Relaxed structures: Li2O

The amount of Ir in Li2O was varied, by putting it in place of one Li atom (3-fold site) in cells of 24 and 12 atoms. In each cell the atoms and the lattice relaxed.

Li2O (Pnma), relaxed in r2SCAN+SOC (our DFT code):
{"group": "Pnma", "cell": {"a": 5.055, "b": 3.09, "c": 5.813}, "sites": [["Li", "4c", 0.0109, 0.25, 0.841], ["Li", "4c", 0.141, 0.25, 0.42], ["O", "4c", 0.2459, 0.75, 0.5995]]}

Li2O (Pnma), relaxed in vdW-DF-cx (SIESTA):
{"group": "Pnma", "cell": {"a": 5.186, "b": 3.153, "c": 5.933}, "sites": [["Li", "4c", 0.0173, 0.25, 0.8366], ["Li", "4c", 0.1436, 0.25, 0.4215], ["O", "4c", 0.2435, 0.75, 0.6028]]}

Ir substituting for Li (3-fold site) in Li2O (Pnma), 6.25% Ir, relaxed in r2SCAN (our DFT code):
24
Lattice="-5.1913 3.0556 0.382 5.1913 3.0556 -0.382 0.4393 -3.0556 -6.3394" pbc="T T T"
Li -1.518 0.764 -5.824
O 1.673 0.764 -5.805
Li 3.572 0.764 -5.75
Li 0.341 -0.53 -5.36
Li 0.341 2.058 -5.36
O -3.488 0.764 -5.324
Li 2.853 2.593 -4.306
O -0.625 0.764 -4.249
O 4.148 0.764 -3.922
Li -2.338 1.991 -3.924
Li 1.262 0.764 -3.839
Li 0.874 3.82 -3.683
Li -0.411 -0.556 -2.866
Li -0.411 2.084 -2.866
O 1.565 2.281 -2.736
Li 2.931 0.764 -2.411
O -3.626 2.303 -2.354
Ir -2.375 0.764 -1.636
Li -0.093 3.82 -1.037
O 3.855 2.278 -0.921
Li -0.191 0.764 -0.601
Li 1.731 2.281 -0.572
O -1.337 2.306 -0.539
Li -3.461 2.302 -0.19

Ir substituting for Li (3-fold site) in Li2O (Pnma), 6.25% Ir, relaxed in PBEsol (our DFT code):
24
Lattice="-5.1936 3.0527 0.3845 5.1936 3.0527 -0.3845 0.4435 -3.0527 -6.3265" pbc="T T T"
Li -1.51 0.763 -5.817
O 1.673 0.763 -5.793
Li 3.574 0.763 -5.744
Li 0.34 -0.535 -5.349
O -3.489 0.763 -5.3
Li 0.34 2.062 -5.349
Li 2.852 2.592 -4.301
O -0.621 0.763 -4.237
O 4.152 0.763 -3.918
Li -2.342 1.987 -3.916
Li 1.27 0.763 -3.821
Li 0.879 3.816 -3.676
Li -0.417 -0.555 -2.85
Li -0.417 2.081 -2.85
O 1.569 2.284 -2.71
Li 2.951 0.763 -2.397
O -3.624 2.295 -2.325
Ir -2.377 0.763 -1.629
Li -0.061 3.816 -1.058
O 3.851 2.278 -0.941
Li -0.186 0.763 -0.613
O -1.343 2.301 -0.556
Li 1.726 2.271 -0.576
Li -3.468 2.308 -0.191

Ir substituting for Li (3-fold site) in Li2O (Pnma), 6.25% Ir, relaxed in r2SCAN+SOC (our DFT code):
24
Lattice="-5.1867 3.0543 0.384 5.1867 3.0543 -0.384 0.4393 -3.0543 -6.3674" pbc="T T T"
Li -1.522 0.764 -5.841
O 1.669 0.764 -5.836
Li 3.57 0.764 -5.777
Li 0.342 -0.533 -5.383
Li 0.342 2.06 -5.383
O -3.489 0.764 -5.348
O -0.622 0.764 -4.27
Li 2.86 2.589 -4.324
Li 1.266 0.764 -3.868
O 4.142 0.764 -3.941
Li -2.327 1.992 -3.94
Li 0.874 3.818 -3.704
Li -0.4 -0.554 -2.886
Li -0.4 2.081 -2.886
O 1.57 2.28 -2.764
Li 2.921 0.764 -2.429
O -3.617 2.302 -2.38
Ir -2.374 0.764 -1.646
Li -0.107 3.818 -1.024
O 3.839 2.28 -0.908
Li -0.196 0.764 -0.598
Li 1.733 2.282 -0.567
O -1.348 2.301 -0.524
Li -3.453 2.3 -0.183

Ir substituting for Li (3-fold site) in Li2O (Pnma), 6.25% Ir, relaxed in HSE06 (VASP):
24
Lattice="-5.1787 3.0483 0.3744 5.1787 3.0483 -0.3744 0.4286 -3.0483 -6.3445" pbc="T T T"
Li -1.527 0.762 -5.831
O 1.654 0.762 -5.81
Li 3.553 0.762 -5.755
Li 0.328 -0.534 -5.359
Li 0.328 2.058 -5.359
O -3.489 0.762 -5.335
Li 2.849 2.583 -4.305
O -0.641 0.762 -4.248
O 4.131 0.762 -3.932
Li -2.33 1.99 -3.93
Li 1.253 0.762 -3.846
Li 0.871 3.81 -3.692
Li -0.407 -0.562 -2.869
Li -0.407 2.086 -2.869
O 1.563 2.278 -2.744
Li 2.912 0.762 -2.421
O -3.616 2.295 -2.369
Ir -2.372 0.762 -1.636
Li -0.102 3.81 -1.018
O 3.845 2.279 -0.915
Li -0.187 0.762 -0.599
Li 1.724 2.275 -0.563
O -1.334 2.293 -0.54
Li -3.455 2.298 -0.188

Ir substituting for Li (3-fold site) in Li2O (Pnma), 6.25% Ir, relaxed in vdW-DF-cx (SIESTA):
24
Lattice="-5.3006 3.0855 0.3352 5.3006 3.0855 -0.3352 0.3883 -3.0855 -6.381" pbc="T T T"
Li -1.552 0.771 -5.925
Li 3.663 0.771 -5.794
O 1.706 0.771 -5.742
Li 0.294 -0.555 -5.402
O -3.639 0.771 -5.371
Li 0.294 2.098 -5.402
O -0.7 0.771 -4.286
Li 2.842 2.58 -4.333
Li -2.458 2.049 -3.997
O 4.186 0.771 -3.919
Li 1.222 0.771 -3.776
Li 0.853 3.857 -3.718
Li -0.538 -0.572 -2.85
Li -0.538 2.115 -2.85
O 1.493 2.324 -2.61
Li 3.001 0.771 -2.333
O -3.807 2.304 -2.275
Ir -2.467 0.771 -1.661
Li 0.07 3.857 -1.238
O 3.959 2.306 -0.98
Li -0.114 0.771 -0.756
O -1.341 2.322 -0.645
Li 1.766 2.303 -0.521
Li -3.535 2.326 -0.186

Ir substituting for Li (3-fold site) in Li2O (Pnma), 12.5% Ir, relaxed in r2SCAN (our DFT code):
12
Lattice="0 -2.9527 0 -5.3541 0 0.6819 0.7664 0 -7.2084" pbc="T T T"
Li -1.672 -2.215 -6.145
O -3.669 -2.215 -6.03
Li 0.339 -0.738 -5.955
O -0.368 -2.215 -4.601
Li -3.71 -2.215 -4.186
Li -1.488 -0.738 -4.049
O -3.09 -0.738 -3.113
Li -4.882 -0.738 -2.707
Ir -2.62 -2.215 -1.771
Li -0.579 -2.215 -0.578
O -1.923 -0.738 -0.198
Li -3.863 -0.738 0.173

Ir substituting for Li (3-fold site) in Li2O (Pnma), 12.5% Ir, relaxed in PBEsol (our DFT code):
12
Lattice="0 -2.8903 0 -5.4307 0 0.6761 0.7695 0 -7.2087" pbc="T T T"
O -3.757 -2.168 -6.05
Li -1.732 -2.168 -6.113
Li 0.305 -0.723 -5.949
O -0.363 -2.168 -4.613
Li -3.758 -2.168 -4.221
Li -1.463 -0.723 -3.961
O -3.124 -0.723 -3.125
Li -4.916 -0.723 -2.69
Ir -2.655 -2.168 -1.761
Li -0.566 -2.168 -0.632
O -1.99 -0.723 -0.218
Li -3.949 -0.723 0.138

Ir substituting for Li (3-fold site) in Li2O (Pnma), 12.5% Ir, relaxed in r2SCAN+SOC (our DFT code):
12
Lattice="0 -2.9457 0 -5.355 0 0.6799 0.761 0 -7.2307" pbc="T T T"
Li -1.678 -2.209 -6.161
O -3.675 -2.209 -6.049
Li 0.335 -0.736 -5.971
O -0.373 -2.209 -4.622
Li -3.714 -2.209 -4.205
Li -1.491 -0.736 -4.064
O -3.094 -0.736 -3.131
Li -4.886 -0.736 -2.722
Ir -2.621 -2.209 -1.77
Li -0.572 -2.209 -0.582
O -1.927 -0.736 -0.201
Li -3.867 -0.736 0.174

Ir substituting for Li (3-fold site) in Li2O (Pnma), 12.5% Ir, relaxed in HSE06 (VASP):
12
Lattice="0 -2.9567 0 -5.3615 0 0.6905 0.7807 0 -7.1944" pbc="T T T"
Li -1.665 -2.218 -6.13
O -3.66 -2.218 -6.013
Li 0.349 -0.739 -5.932
O -0.364 -2.218 -4.6
Li -3.692 -2.218 -4.164
Li -1.489 -0.739 -4.026
O -3.087 -0.739 -3.093
Li -4.879 -0.739 -2.72
Ir -2.611 -2.218 -1.737
Li -0.571 -2.218 -0.57
O -1.939 -0.739 -0.22
Li -3.876 -0.739 0.183

Ir substituting for Li (3-fold site) in Li2O (Pnma), 12.5% Ir, relaxed in vdW-DF-cx (SIESTA):
12
Lattice="0 -2.9624 0 -5.5425 0 0.6767 0.7801 0 -7.2568" pbc="T T T"
Li -1.764 -2.222 -6.159
O -3.848 -2.222 -6.113
Li 0.311 -0.741 -5.99
O -0.372 -2.222 -4.627
Li -3.825 -2.222 -4.249
Li -1.502 -0.741 -3.956
O -3.199 -0.741 -3.128
Li -5.019 -0.741 -2.669
Ir -2.722 -2.222 -1.777
Li -0.58 -2.222 -0.682
O -2.031 -0.741 -0.248
Li -4.025 -0.741 0.117
